Relaxed structures from a DFT study of Ge on Ta's site in Ta2O5 (C2/c)

They can include metastable forms and reference structures, such as a clean host or a free molecule. Learned potentials proposed many of the starting structures, and made any amorphous part.

A periodic cell (GeO50Ta19, charge -1), relaxed in DD-RSH-CAM:
70
Lattice="6.4114 -7.3006 0.0282 -7.7548 -2.4335 5.341 -5.068 -7.3006 -5.3974" pbc="T T T"
Ta -0.628 -13.433 -4.137
O -5.288 -6.694 -4.04
Ta -3.619 -11.013 -3.93
Ge -3.547 -6.065 -3.881
O -1.744 -14.939 -3.382
O -1.8 -10.057 -3.363
O 2.186 -11.944 -2.807
O -4.284 -9.507 -2.793
O -0.784 -12.432 -2.606
O -7.203 -9.995 -2.624
O -0.794 -7.544 -2.583
O -3.296 -6.941 -2.12
O -3.288 -11.868 -2.029
O 3.117 -9.404 -2.012
Ta -1.48 -10.993 -1.469
Ta -7.851 -8.515 -1.484
Ta -1.45 -6.058 -1.47
O -6.091 -12.733 -1.36
O 0.322 -10.334 -1.374
O -6.07 -7.858 -1.382
O 0.339 -5.422 -1.35
Ta 2.11 -10.976 -1.294
Ta -4.273 -8.484 -1.302
Ta -4.344 -13.503 -1.166
Ta 2.133 -6.065 -1.209
O -2.425 -14.276 -0.679
O -8.875 -11.827 -0.7
O -2.46 -9.399 -0.697
O -2.455 -4.533 -0.695
O 3.982 -6.968 -0.644
O -4.921 -14.887 -0.07
O -4.942 -9.955 -0.121
O 1.479 -7.552 -0.095
O -4.943 -5.116 -0.119
O 1.474 -2.672 -0.053
O -7.884 -14.346 0.06
O -1.483 -11.918 0.107
O -7.877 -9.475 0.064
O -1.502 -7.042 0.06
O -1.475 -2.172 0.091
O -10.388 -10.008 0.647
O -3.964 -7.605 0.645
O -3.959 -2.763 0.641
O -3.963 -12.485 0.665
O 2.456 -5.199 0.674
Ta -8.583 -10.933 1.209
Ta -2.133 -8.523 1.224
Ta -8.549 -6.107 1.203
Ta -2.137 -3.654 1.223
O -6.773 -11.575 1.304
O -0.339 -9.149 1.326
O -6.756 -6.735 1.32
O -0.352 -4.314 1.32
Ta -4.99 -10.94 1.402
Ta -4.975 -6.068 1.434
Ta 1.461 -8.518 1.455
O -9.558 -7.652 1.95
O -3.124 -10.056 1.992
O -3.135 -5.185 2.003
O -5.593 -9.481 2.584
O 0.809 -7.073 2.607
O -5.615 -4.616 2.607
O -2.151 -7.533 2.758
O -8.565 -5.138 2.754
O -4.628 -6.971 3.341
O -4.619 -2.113 3.337
Ta -2.813 -10.959 3.903
Ta -2.803 -6.062 3.925
O -1.031 -10.294 4.003
Ta -5.665 -3.616 4.156

A periodic cell (GeO50Ta19, charge -3), relaxed in DD-RSH-CAM:
70
Lattice="6.4114 -7.3006 0.0282 -7.7548 -2.4335 5.341 -5.068 -7.3006 -5.3974" pbc="T T T"
O 0.839 -14.142 -4.104
Ta -0.791 -13.401 -4.141
Ge -3.802 -6.013 -4.008
Ta -3.634 -10.971 -3.922
O -1.763 -10.086 -3.391
O -1.808 -14.936 -3.337
O 2.014 -11.771 -2.832
O -4.243 -9.449 -2.812
O -0.78 -12.431 -2.561
O -7.198 -9.974 -2.619
O -0.835 -7.567 -2.602
O -3.268 -11.805 -2.049
O 3.154 -9.399 -1.983
O -3.254 -7.015 -1.696
Ta -1.454 -10.981 -1.459
Ta -7.855 -8.511 -1.462
Ta -1.518 -6.105 -1.459
O -6.079 -12.639 -1.416
Ta 2.101 -10.952 -1.265
O 0.319 -10.263 -1.307
O -6.075 -7.856 -1.348
O 0.329 -5.478 -1.278
Ta -4.354 -13.457 -1.196
Ta -4.283 -8.519 -1.23
Ta 2.093 -6.065 -1.225
O -8.798 -11.896 -0.792
O -2.446 -9.419 -0.655
O 3.934 -6.961 -0.664
O -2.468 -4.527 -0.668
O -2.462 -14.291 -0.637
O -5.13 -14.811 -0.278
O -4.922 -10.009 -0.091
O 1.493 -7.589 -0.096
O -4.923 -5.137 -0.135
O 1.464 -2.747 -0.122
O -7.905 -14.331 0.085
O -1.436 -11.895 0.1
O -7.813 -9.489 0.066
O -1.474 -2.182 0.086
O -1.405 -7.04 0.171
O -10.192 -10.288 0.469
O -3.943 -12.517 0.672
O -3.957 -7.675 0.734
O 2.392 -5.2 0.67
O -3.949 -2.756 0.706
Ta -8.56 -10.975 1.187
Ta -2.094 -8.517 1.218
Ta -8.518 -6.083 1.248
Ta -2.146 -3.65 1.232
O -6.718 -11.635 1.284
O -6.721 -6.741 1.308
O -0.35 -4.286 1.347
O -0.323 -9.207 1.378
Ta -4.952 -6.09 1.43
Ta -4.975 -10.974 1.456
Ta 1.449 -8.515 1.477
O -3.123 -10.051 2.03
O -3.086 -5.22 1.98
O -9.308 -7.502 2.163
O -5.557 -4.644 2.547
O -5.642 -9.506 2.574
O 0.818 -7.021 2.57
O -8.492 -5.019 2.744
O -2.114 -7.585 2.797
O -4.624 -6.996 3.338
O -4.615 -2.109 3.347
Ta -2.768 -10.906 3.93
Ta -2.744 -6.098 3.916
O -0.978 -10.28 4.051
Ta -5.618 -3.667 4.144

A periodic cell (GeO50Ta19, net moment 1 μB), relaxed in DD-RSH-CAM:
70
Lattice="6.4114 -7.3006 0.0282 -7.7548 -2.4335 5.341 -5.068 -7.3006 -5.3974" pbc="T T T"
Ta -0.623 -13.43 -4.137
O -5.268 -6.661 -4.014
Ta -3.589 -11.003 -3.944
Ge -3.501 -6.152 -3.927
O -1.749 -14.928 -3.373
O -1.792 -10.061 -3.366
O 2.225 -11.899 -2.874
O -4.28 -9.51 -2.804
O -0.756 -12.422 -2.608
O -7.203 -9.995 -2.628
O -0.804 -7.526 -2.602
O -3.303 -6.941 -2.136
O -3.26 -11.859 -2.021
O 3.104 -9.438 -2.007
Ta -1.52 -11.012 -1.47
Ta -7.843 -8.512 -1.484
Ta -1.466 -6.057 -1.467
O 0.341 -10.341 -1.385
O -6.067 -7.856 -1.387
O 0.33 -5.429 -1.353
O -6.096 -12.729 -1.349
Ta -4.277 -8.487 -1.313
Ta 2.122 -6.064 -1.206
Ta -4.364 -13.494 -1.121
Ta 2.092 -10.845 -1.082
O -2.434 -14.279 -0.67
O -8.879 -11.828 -0.712
O -2.458 -9.406 -0.7
O -2.47 -4.527 -0.68
O 3.986 -6.978 -0.642
O -4.949 -5.134 -0.152
O -4.923 -14.912 -0.08
O -4.943 -9.959 -0.125
O 1.478 -7.553 -0.089
O 1.478 -2.686 -0.076
O -7.886 -14.35 0.054
O -1.48 -11.917 0.118
O -7.876 -9.478 0.061
O -1.51 -7.047 0.056
O -1.487 -2.188 0.096
O -10.38 -10.037 0.627
O -3.964 -7.617 0.64
O -3.981 -2.758 0.647
O -3.965 -12.489 0.658
O 2.47 -5.203 0.672
Ta -8.559 -10.941 1.204
Ta -2.134 -8.533 1.223
Ta -8.538 -6.106 1.202
Ta -2.074 -3.682 1.241
O -6.766 -11.586 1.304
O -0.337 -9.145 1.336
O -6.756 -6.749 1.32
O -0.321 -4.341 1.339
Ta -4.992 -10.93 1.403
Ta -4.972 -6.091 1.421
Ta 1.427 -8.44 1.511
O -3.126 -10.068 2.001
O -9.633 -7.626 1.957
O -3.138 -5.187 1.99
O -5.593 -9.492 2.592
O 0.787 -7.027 2.61
O -5.612 -4.618 2.573
O -2.153 -7.535 2.753
O -8.571 -5.144 2.755
O -4.633 -6.972 3.326
O -4.622 -2.104 3.33
Ta -2.79 -10.956 3.909
Ta -2.804 -6.068 3.917
O -1.022 -10.303 4.015
Ta -5.648 -3.635 4.126

A periodic cell (GeO50Ta19, atomic moments summing to 0.8 μB), relaxed in r2SCAN:
70
Lattice="6.4114 -7.3006 0.0282 -7.7548 -2.4335 5.341 -5.068 -7.3006 -5.3974" pbc="T T T"
Ta -0.625 -13.45 -4.119
Ta -3.624 -10.98 -3.992
O -5.282 -6.759 -4.025
Ge -3.537 -6.145 -3.794
O -1.755 -14.948 -3.386
O -1.807 -10.065 -3.377
O 2.16 -11.941 -2.857
O -4.313 -9.482 -2.836
O -0.774 -12.43 -2.57
O -7.177 -10.02 -2.575
O -0.763 -7.557 -2.542
O -3.291 -6.939 -2.073
O -3.3 -11.825 -2.029
O 3.126 -9.394 -1.999
Ta -1.414 -10.934 -1.456
Ta -7.834 -8.521 -1.492
O 0.35 -10.242 -1.359
O -6.08 -7.785 -1.378
Ta -1.409 -6.053 -1.44
Ta -4.263 -13.333 -1.288
O -6.071 -12.727 -1.311
Ta 2.128 -10.974 -1.305
Ta -4.297 -8.5 -1.293
O 0.351 -5.337 -1.344
Ta 2.126 -6.054 -1.218
O -2.537 -14.308 -0.679
O -8.885 -11.808 -0.712
O -2.463 -9.386 -0.707
O -2.454 -4.517 -0.702
O 3.976 -6.949 -0.648
O -4.98 -9.994 -0.164
O -4.968 -5.131 -0.163
O -4.948 -14.985 -0.117
O 1.448 -7.559 -0.13
O 1.429 -2.668 -0.133
O -7.851 -14.339 0.107
O -1.482 -11.935 0.097
O -7.854 -9.455 0.096
O -1.468 -7.031 0.115
O -1.443 -2.16 0.13
O -3.978 -12.52 0.671
O -10.398 -10.011 0.656
O -3.963 -7.632 0.664
O 2.455 -5.196 0.684
O -3.948 -2.779 0.654
Ta -8.563 -10.934 1.216
Ta -2.122 -8.537 1.249
Ta -8.558 -6.121 1.224
Ta -2.119 -3.674 1.236
O -6.78 -11.645 1.315
O -0.335 -9.223 1.325
O -6.766 -6.796 1.301
O -0.343 -4.375 1.335
Ta -5.003 -10.958 1.406
Ta 1.451 -8.544 1.431
Ta -4.991 -6.086 1.409
O -3.138 -10.081 1.979
O -9.564 -7.675 1.96
O -3.133 -5.204 1.995
O -5.625 -9.465 2.549
O 0.778 -7.044 2.569
O -5.643 -4.596 2.553
O -2.127 -7.553 2.806
O -8.54 -5.15 2.785
O -4.617 -2.086 3.335
O -4.621 -6.947 3.355
Ta -2.802 -10.94 3.92
Ta -2.809 -6.06 3.941
O -1.036 -10.215 3.987
Ta -5.678 -3.58 4.11
